Relaxed structures: amorphous Si41Se59

A learned potential made each cell by melting and quenching, and DFT then relaxed it at 0 K.

A cell of the glass, with its volume free (59 Se and 41 Si atoms), relaxed in r2SCAN+rVV10:
100
Lattice="14.5214 0 0 0 14.5214 0 0 0 14.5214" pbc="T T T"
Si 1.697 8.188 0.318
Se 3.24 1.778 0.44
Se 7.779 7.486 0.458
Si 7.984 9.74 0.565
Si 4.6 9.064 0.759
Se 10.769 3.214 0.932
Se 11.61 10.846 0.918
Se 2.614 10.107 1.178
Si 8.712 2.357 1.372
Se 5.371 5.136 1.376
Se 6.09 10.686 1.367
Se 8.384 0.098 1.624
Se 4.353 13.209 1.607
Se 2.038 6.423 1.733
Si 4.247 7.032 2.022
Se 12.138 14.303 2.009
Si 9.759 10.2 2.07
Si 3.38 0.55 2.305
Se 14.016 3.168 2.382
Si 12.021 2.045 2.455
Si 7.988 7.323 2.765
Si 10.091 13.939 2.992
Si 6.899 5.184 3.098
Se 10.066 8.216 3.258
Se 7.857 3.128 3.377
Se 1.468 0.116 3.496
Se 9.564 11.812 3.73
Se 4.672 1.633 3.996
Se 6.739 8.634 4.176
Si 4.862 7.3 4.286
Si 11.386 2.1 4.687
Si 14.215 3.307 4.676
Se 1.539 9.355 4.728
Se 13.063 7.118 4.799
Se 5.261 12.397 4.783
Se 9.867 0.462 5.044
Si 2.513 1.411 5.008
Se 5.683 5.29 5.059
Se 1.886 3.56 5.263
Se 10.757 4.259 5.27
Si 12.912 4.998 5.651
Si 5.008 14.473 5.664
Se 13.319 1.507 5.766
Si 3.182 8.125 5.756
Si 0.248 7.99 6.064
Se 1.855 6.482 6.678
Se 6.8 0.7 6.818
Se 3.119 0.382 6.93
Si 5.417 11.687 6.998
Se 6.358 9.647 7.398
Se 8.913 12.001 7.54
Si 4.12 9.239 7.614
Se 14.161 9.543 7.654
Se 13.557 4.916 7.831
Se 3.314 11.382 7.83
Si 6.965 13.185 7.893
Se 8.369 4.529 8.161
Se 10.774 7.63 8.315
Se 10.119 0.433 8.545
Se 4.567 4.628 8.667
Se 13.569 12.844 8.828
Si 11.846 5.747 9.121
Si 12.357 9.152 9.053
Si 9.945 12.817 9.44
Se 3.392 8.281 9.522
Si 10.085 4.206 9.694
Si 6.639 4.571 9.677
Si 11.938 11.463 9.731
Se 6.375 13.544 10.042
Si 10.768 1.929 10.143
Se 13.033 2.046 10.211
Si 4.326 6.328 10.192
Si 13.746 14.408 10.531
Se 1.389 0.403 10.791
Se 6.594 2.622 10.861
Se 6.49 6.479 10.921
Si 8.148 12.445 10.919
Se 13.195 5.997 10.976
Se 8.03 10.144 10.991
Si 12.804 8.224 11.174
Se 9.473 4.931 11.801
Se 1.777 9.943 11.812
Se 2.789 5.872 11.854
Si 12.622 11.403 11.997
Si 1.594 12.876 12.031
Se 9.9 1.271 12.166
Si 8.391 2.954 12.232
Se 3.962 13.219 12.442
Se 12.615 13.656 12.416
Si 14.173 9.585 12.464
Se 10.956 8.205 12.56
Si 2.752 8.01 12.759
Se 4.905 8.757 13.037
Si 8.681 10.749 13.102
Se 8.153 12.971 13.132
Si 10.951 10.403 13.269
Se 7.271 2.939 14.226
Se 0.966 13.423 14.316
Si 3.115 14 14.328
Se 14 8.445 14.506

A cell of the glass, with its volume free (59 Se and 41 Si atoms), relaxed in r2SCAN+rVV10:
100
Lattice="14.421 0 0 0 14.421 0 0 0 14.421" pbc="T T T"
Se 0.907 14.411 0.16
Si 8.948 13.369 0.28
Se 0.362 7.411 0.476
Se 6.746 12.848 0.573
Se 8.565 5.092 0.659
Se 9.045 9.732 0.742
Se 3.568 8.8 0.843
Si 13.599 1.195 1.07
Se 13.848 3.525 1.086
Se 12.087 12.248 1.141
Si 9.746 0.598 1.806
Si 1.545 8.848 1.79
Si 12.983 10.27 1.752
Si 4.504 1.55 1.865
Se 6.217 3.016 2.142
Se 0.707 10.936 2.091
Se 2.52 2.581 2.19
Si 6.748 13.762 2.673
Si 7.774 1.478 2.813
Si 4.207 9.709 2.947
Se 10.873 3.09 3.062
Se 6.018 8.254 3.131
Se 4.523 14.03 3.097
Si 13.1 3.715 3.233
Se 13.696 0.345 3.278
Se 11.958 9.189 3.486
Se 10.229 13.789 3.808
Se 13.135 5.876 3.909
Se 2.066 7.997 3.908
Se 8.861 10.552 4.062
Si 8.19 12.746 4.205
Si 2.155 2.794 4.437
Si 14.306 2.214 4.573
Si 6.993 9.45 4.782
Se 8.002 2.053 5.069
Si 10.106 2.912 5.222
Se 2.031 4.912 5.246
Si 13.002 9.763 5.425
Se 5.813 5.087 5.611
Si 0.809 8.966 5.646
Se 5.505 10.953 5.632
Se 3.8 1.951 5.779
Se 12.993 11.999 5.931
Si 12.331 5.165 5.964
Se 10.04 5.03 6.094
Se 2.074 10.775 6.225
Si 7.162 12.396 6.29
Si 3.864 4.168 6.401
Se 7.877 8.066 6.382
Si 13.148 2.991 6.546
Se 11.352 1.581 6.608
Se 11.679 8.757 7.022
Si 6.095 6.837 7.061
Si 0.414 11.903 7.313
Si 12.924 6.874 7.447
Se 0.734 7.434 7.384
Se 4.112 7.882 7.545
Se 6.003 13.878 7.611
Se 8.659 11.494 7.74
Se 1.142 13.996 7.825
Se 14.248 3.181 8.589
Se 3.45 4.225 8.628
Si 7.723 13.198 8.931
Se 9.19 0.493 9.16
Se 6.613 6.121 9.174
Si 4.329 6.267 9.176
Se 0.08 11.099 9.439
Se 12.227 6.332 9.572
Si 0.764 13.216 9.979
Si 12.724 4.131 10.094
Se 11.25 12.235 10.503
Se 11.011 2.695 10.628
Si 9.51 13.64 11.008
Se 13.77 0.207 11.103
Se 3.221 6.835 11.092
Se 7.432 12.617 11.117
Se 9.776 9.122 11.483
Se 2.518 13.229 11.452
Se 8.86 5.367 11.564
Se 2.013 2.56 11.781
Se 5.538 3.84 11.779
Se 13.392 4.421 12.291
Si 11.133 10.772 12.259
Si 1.234 0.486 12.36
Se 13.3 9.985 12.503
Si 4.653 5.781 12.568
Si 11.545 3.152 12.889
Si 9.756 0.289 13.032
Si 3.83 3.019 13.101
Se 6.072 7.494 13.119
Se 8.205 1.991 13.235
Si 9.401 3.966 13.266
Si 8.097 6.525 13.37
Si 9.639 8.227 13.562
Se 4.433 1.022 14.037
Se 3.472 4.937 14.342
Se 11.468 7.069 14.323
Si 11.441 1.222 14.419
Si 12.993 8.74 14.403
Si 10.274 11.483 14.375

A cell of the glass, with its volume free (59 Se and 41 Si atoms), relaxed in r2SCAN+rVV10:
100
Lattice="14.1955 0 0 0 14.1955 0 0 0 14.1955" pbc="T T T"
Se 11.261 6.389 0.216
Se 5.073 8.73 0.205
Si 7.193 2.902 0.473
Se 1.114 12.73 0.659
Se 0.965 5.909 0.774
Se 1.631 9.316 1.224
Se 8.846 12.759 1.294
Si 4.572 6.898 1.59
Si 2.941 13.712 1.629
Si 9.88 10.76 1.665
Se 12.163 10.955 1.656
Si 8.833 3.875 1.791
Se 5.691 1.95 1.913
Se 6.837 6.654 2.144
Si 2.201 7.296 2.16
Se 10.061 1.996 2.279
Se 4.451 12.3 2.643
Se 1.905 1.197 2.76
Se 13.458 3.69 3.128
Se 12.39 7.408 3.243
Se 3.583 4.543 3.32
Si 7.558 4.867 3.45
Si 11.873 9.635 3.473
Si 5.621 3.427 3.691
Se 9.594 9.831 3.733
Si 11.51 2.696 3.89
Se 2.98 9.411 4.381
Si 1.794 7.422 4.472
Se 12.103 0.722 4.904
Si 2.702 1.08 4.881
Si 4.7 12.756 4.877
Si 13.749 7.989 4.991
Se 9.028 5.691 5.081
Se 13.346 10.242 5.118
Si 0.246 3.913 5.224
Si 2.314 5.218 5.21
Se 6.313 0.142 5.329
Si 4.883 1.899 5.288
Se 6.251 7.561 5.367
Si 10.496 3.936 5.573
Se 5.969 11.007 5.642
Si 4.678 9.149 5.848
Se 2.734 13.216 5.911
Se 1.103 2.018 6.239
Si 10.463 0.593 6.487
Se 9.035 2.407 6.453
Se 9.414 12.762 6.476
Si 12.589 4.647 6.645
Si 12.78 6.987 6.872
Si 3.761 4.803 7.061
Si 5.247 6.591 7.138
Se 10.727 7.966 7.235
Se 4.788 2.776 7.372
Se 3.867 8.314 7.81
Se 1.789 11.072 8.445
Se 13.334 3.453 8.46
Se 6.856 5.704 8.506
Se 11.338 0.537 8.579
Si 9.662 13.199 8.735
Se 13.914 7.591 8.772
Se 3.027 5.153 9.229
Si 11.838 8.439 9.19
Se 5.254 11.242 9.183
Se 12.254 10.628 9.594
Se 7.753 14.016 9.701
Si 3.166 11.969 9.84
Se 3.321 0.122 9.873
Si 5.192 5.407 10.045
Se 8.403 10.163 10.073
Si 10.235 11.496 10.208
Si 6.973 11.97 10.424
Si 12.414 3.653 10.539
Se 10.154 3.474 10.666
Se 13.723 14.031 10.718
Se 10.529 7.376 10.768
Se 5.607 7.414 11.06
Se 5.544 3.528 11.304
Si 1.655 0.334 11.394
Si 13.38 1.869 11.706
Se 13.574 5.305 11.663
Se 2.173 7.685 11.909
Se 2.914 11.156 12.018
Se 1.349 2.443 12.23
Se 10.463 12.555 12.245
Si 12.094 6.884 12.338
Se 6.556 12.087 12.676
Si 4.205 7.391 12.811
Si 10.152 2.864 12.891
Se 8.032 5.98 12.85
Se 13.212 8.79 12.886
Si 2.412 13.098 13.013
Se 8.262 1.5 13.173
Si 6.347 4.507 13.204
Si 8.674 11.739 13.44
Se 12.054 1.791 13.59
Si 0.898 7.888 13.807
Se 4.09 0.157 13.965
Se 4.234 5.306 13.982
Si 9.654 4.853 14.062
Se 9.055 9.57 14.085

A cell of the glass, with its volume free (59 Se and 41 Si atoms), relaxed in r2SCAN+rVV10:
100
Lattice="14.7188 0 0 0 14.7188 0 0 0 14.7188" pbc="T T T"
Si 9.83 13.358 0.131
Se 0.888 10.369 0.16
Si 10.799 7.127 0.663
Si 12.7 4.808 0.834
Se 6.351 4.919 0.936
Se 11.69 12.309 0.949
Si 14.145 6.689 0.96
Se 8.707 8.07 0.962
Se 12.397 8.387 1.626
Se 9.1 0.095 1.724
Se 13.611 2.948 1.847
Se 10.647 5.102 1.783
Se 2.508 4.916 1.937
Se 3.215 1.156 1.986
Se 5.724 13.228 2.782
Si 0.776 6.122 2.854
Se 8.737 11.338 2.993
Se 6.795 2.028 3.15
Si 7.987 13.461 3.199
Si 5.001 0.597 3.304
Si 14.454 4.12 3.591
Se 1.486 7.836 4.22
Se 4.668 4.287 4.426
Se 9.4 8.453 4.406
Se 9.761 2.788 4.496
Se 1.321 2.773 4.573
Se 5.486 7.81 4.676
Si 7.878 1.575 5.108
Si 8.847 10.551 5.132
Se 12.922 0.662 5.239
Se 4.034 0.668 5.407
Se 8.352 14.091 5.383
Se 12.726 8.6 5.478
Se 12.944 4.195 5.607
Si 5.726 5.827 5.715
Si 11.48 2.306 5.859
Si 14.358 2.314 5.973
Se 7.964 5.369 5.988
Si 4.783 2.731 6.11
Si 8.514 7.56 6.288
Se 6.871 10.831 6.308
Si 2.386 7.451 6.358
Se 10.469 11.44 6.489
Si 6.502 8.614 6.638
Se 3.563 9.494 6.633
Se 0.454 11.074 6.558
Se 6.867 2.337 7.019
Si 11.33 9.41 7.097
Si 14.134 9.152 7.165
Si 3.982 5.847 7.299
Se 3.539 3.617 7.83
Se 0.666 7.373 7.882
Se 9.986 7.817 7.999
Si 2.196 10.762 7.991
Se 0.24 2.085 8.115
Se 11.075 2.267 8.093
Se 12.899 13.591 8.493
Se 2.964 12.832 8.608
Si 12.984 1.122 8.814
Si 6.063 7.859 8.898
Se 12.73 9.721 8.885
Se 4.037 6.878 9.345
Se 7.448 6.112 9.528
Se 6.355 9.773 10.116
Se 1.834 9.87 10.06
Si 2.259 12.041 10.667
Se 9.572 11.986 10.733
Si 13.101 13.712 10.791
Se 11.07 6.91 11.03
Se 13.16 1.295 11.065
Si 8.748 6.983 11.183
Se 3.094 1.078 11.275
Si 0.273 12.655 11.807
Si 7.536 8.909 11.887
Si 11.21 12.98 11.999
Se 14.019 8.648 12.265
Se 3.866 12.278 12.294
Se 4.674 4.261 12.432
Si 8.941 10.723 12.57
Se 8.304 3.349 12.712
Si 3.157 2.655 12.974
Si 8.753 5.541 12.985
Si 2.951 14.265 12.988
Si 14.241 10.782 13.093
Se 10.447 0.076 13.174
Si 10.986 6.09 13.213
Se 10.81 9.593 13.18
Se 1.085 3.499 13.283
Se 12.457 4.335 13.315
Se 5.967 8.028 13.353
Se 2.424 7.062 13.635
Si 12.038 11.442 13.601
Se 0.756 13.991 13.638
Si 6.319 3.487 13.819
Si 0.51 8.196 14.171
Se 8.033 12.034 14.244
Se 6.199 1.247 14.352
Si 3.946 1.061 14.522
Si 7.402 6.61 14.499
Si 1.307 5.337 14.685

A cell of the glass, with its volume free (59 Se and 41 Si atoms), relaxed in r2SCAN+rVV10:
100
Lattice="14.1246 0 0 0 14.1246 0 0 0 14.1246" pbc="T T T"
Se 1.434 1.011 0.241
Se 1.288 11.501 0.621
Si 10.942 12.046 0.59
Si 3.589 8.76 0.655
Se 13.813 4.782 0.872
Se 5.374 7.363 1.143
Se 1.574 7.786 1.335
Se 12.331 10.389 1.438
Se 7.851 4.38 1.552
Se 4.036 10.772 1.705
Si 7.936 10.672 2.015
Si 8.293 0.504 2.09
Si 9.427 12.517 2.377
Si 1.558 1.025 2.479
Se 6.08 0.342 2.756
Se 11.036 3.129 2.779
Se 9.081 8.793 2.764
Si 8.781 2.709 2.85
Se 2.43 3.085 3.061
Si 5.822 10.271 3.062
Si 11.06 9.849 3.237
Si 5.277 8.032 3.366
Se 13.57 1.15 3.564
Se 2.366 13.563 3.919
Se 3.175 7.651 4.255
Se 12.489 8.353 4.264
Se 10.463 11.794 4.314
Si 0.752 2.94 4.57
Se 13.61 4.802 4.64
Se 4.98 11.528 4.782
Si 6.648 0.912 4.92
Se 7.744 2.933 4.892
Si 11.632 3.686 4.925
Se 13.965 11.494 4.86
Se 6.533 7.1 5.044
Si 0.369 13.654 5.115
Se 10.152 5.329 5.38
Se 8.149 13.583 5.823
Si 4.487 7.298 6.076
Si 6.517 12.038 6.347
Se 4.872 1.141 6.361
Se 11.63 1.952 6.449
Si 12.255 8.783 6.516
Se 1.399 2.39 6.673
Si 13.728 0.99 6.926
Si 12.879 11.027 6.856
Se 3.838 5.362 7.097
Se 10.163 8.313 7.268
Se 7.651 10.325 7.267
Si 10.619 6.055 7.49
Se 3.969 9.077 7.46
Se 11.28 12.489 7.558
Se 13.906 7.653 7.665
Si 5.351 13.465 7.751
Si 5.986 9.241 8.45
Se 6.894 7.13 8.647
Se 0.255 11.162 8.554
Si 12.445 6.309 8.842
Se 3.475 12.636 8.771
Se 6.237 3.524 8.917
Si 5.22 5.545 8.917
Se 9.497 4.945 9.124
Se 13.655 0.672 9.186
Se 13.585 4.379 9.194
Si 12.808 12.649 9.287
Se 6.662 13.724 9.615
Si 5.079 12.263 10.403
Si 10.653 6.357 10.542
Se 5.848 10.1 10.555
Se 8.734 2.024 10.897
Se 4.175 5.99 10.881
Se 9.36 8.212 10.85
Si 6.85 3.333 11.141
Se 9.604 12.023 11.127
Se 1.776 2.89 11.187
Si 0.129 4.514 11.366
Si 11.922 11.953 11.385
Se 12.695 9.759 11.485
Se 1.237 12.706 11.537
Se 0.83 6.637 11.889
Si 3.581 4.031 11.968
Se 5.085 2.311 12.187
Se 7.322 5.286 12.222
Si 10.741 9.051 12.456
Se 3.197 9.246 12.555
Se 4.609 12.731 12.607
Si 10.845 5.654 12.816
Si 2.656 11.472 12.899
Si 9.508 2.235 13.042
Si 12.66 4.25 13.069
Se 11.832 2.053 13.183
Si 9.577 10.945 13.165
Si 12.106 13.369 13.206
Si 8.941 4.424 13.608
Si 0.256 13.167 13.594
Se 8.252 0.496 13.908
Se 7.434 10.559 13.895
Si 1.366 6.011 14.028
Se 3.331 4.808 14.091
Se 11.292 7.503 14.054

A cell of the glass, with its volume free (59 Se and 41 Si atoms), relaxed in r2SCAN+rVV10:
100
Lattice="14.2596 0 0 0 14.2596 0 0 0 14.2596" pbc="T T T"
Se 10.516 9.781 0.023
Si 11.959 1.421 0.297
Se 13.955 5.032 0.491
Se 0.135 9.349 0.467
Si 8.166 5.814 0.887
Se 14.012 1.26 1.275
Se 10.406 6.098 1.254
Si 12.387 10.042 1.26
Si 3.727 1.623 1.513
Se 10.363 2.593 1.492
Si 3.759 4.917 1.519
Se 3.618 8.72 1.538
Se 3.318 13.616 1.578
Se 12.253 12.33 1.666
Si 5.942 4.088 1.828
Si 0.025 3.415 2.06
Si 2.344 3.251 2.484
Se 5.709 1.977 2.702
Si 3.156 6.819 2.741
Si 0.342 8.794 2.721
Se 7.116 5.753 2.918
Se 0.889 6.594 3.122
Se 9.381 13.82 3.181
Se 12.389 9.082 3.328
Si 10.275 1.647 3.543
Si 3.613 9.387 3.739
Si 13.221 3.582 4.199
Se 5.084 11.025 4.243
Se 1.505 10.128 4.291
Se 12.285 1.473 4.582
Se 8.807 2.988 4.742
Se 4.139 7.36 4.723
Se 2.84 3.321 4.761
Se 11.862 5.327 4.814
Se 8.553 10.825 4.766
Si 8.625 13.067 5.182
Se 3 13.843 5.307
Si 0.795 3.767 5.7
Si 3.391 11.609 5.725
Se 9.411 7.528 5.761
Se 6.732 14.132 5.885
Si 8.388 1.432 6.309
Si 9.48 9.701 6.51
Se 0.724 5.845 6.681
Se 10.114 14.065 6.715
Si 12.754 5.473 7.005
Se 11.424 10.806 7.024
Se 14.079 0.388 7.232
Si 2.03 14.077 7.349
Se 6.378 5.836 7.357
Si 0.176 2.612 7.631
Si 8.297 7.001 7.722
Se 3.26 8.995 7.721
Si 3.688 11.23 8.022
Se 12.358 3.499 8.12
Se 7.916 9.362 8.248
Se 3.421 1.394 8.293
Se 12.497 7.362 8.331
Se 8.269 2.387 8.358
Se 1.657 12.185 8.551
Si 9.252 0.419 8.957
Se 3.256 5.951 9.182
Si 11.4 10.804 9.348
Si 1.676 2.357 9.412
Se 9.302 5.946 9.394
Si 5.514 5.815 9.541
Si 3.752 8.153 9.742
Se 11.275 0.653 9.884
Si 9.581 9.522 9.97
Se 4.983 11.4 9.998
Se 7.75 13.366 9.978
Si 10.958 7.59 10.095
Se 5.916 7.837 10.502
Se 12.653 9.454 10.62
Si 11.298 12.741 10.663
Se 0.689 0.831 10.842
Se 6.046 4.058 10.875
Si 2.15 3.924 11.043
Se 0.23 5.19 11.249
Se 2.509 8.909 11.505
Si 9.18 12.446 11.575
Se 8.377 10.298 11.737
Si 3.678 10.857 11.784
Se 11.275 6.506 12.141
Si 4.133 4.083 12.248
Se 12.763 12.619 12.389
Si 1.476 2.205 12.515
Se 4.998 0.424 12.553
Se 11.904 2.669 12.637
Se 2.091 12.288 12.559
Si 13.979 3.67 12.931
Si 3.678 2.059 13.438
Se 5.208 11.128 13.522
Se 9.149 13.46 13.614
Se 3.617 5.833 13.663
Se 7.814 7.52 13.668
Si 3.923 13.019 13.702
Si 10.108 7.579 13.804
Si 11.44 13.415 14.079
Se 7.275 3.907 14.242
